Relaxed crystal structures

Sc4Ir7Si6 (Im-3m), relaxed in PBEsol:
{"group": "Im-3m", "cell": {"a": 7.982}, "sites": [["Sc", "8c", 0.25, 0.25, 0.25], ["Ir", "2a", 0, 0, 0], ["Ir", "12d", 0.25, 0, 0.5], ["Si", "12e", 0.3158, 0, 0]]}

Sc4Rh7Si6 (Im-3m), relaxed in PBEsol:
{"group": "Im-3m", "cell": {"a": 7.952}, "sites": [["Sc", "8c", 0.25, 0.25, 0.25], ["Rh", "2a", 0, 0, 0], ["Rh", "12d", 0.25, 0, 0.5], ["Si", "12e", 0.3189, 0, 0]]}

Lu4Ir7Si6 (Im-3m), relaxed in r2SCAN:
{"group": "Im-3m", "cell": {"a": 8.16}, "sites": [["Lu", "8c", 0.25, 0.25, 0.25], ["Ir", "2a", 0, 0, 0], ["Ir", "12d", 0.25, 0, 0.5], ["Si", "12e", 0.3234, 0, 0]]}
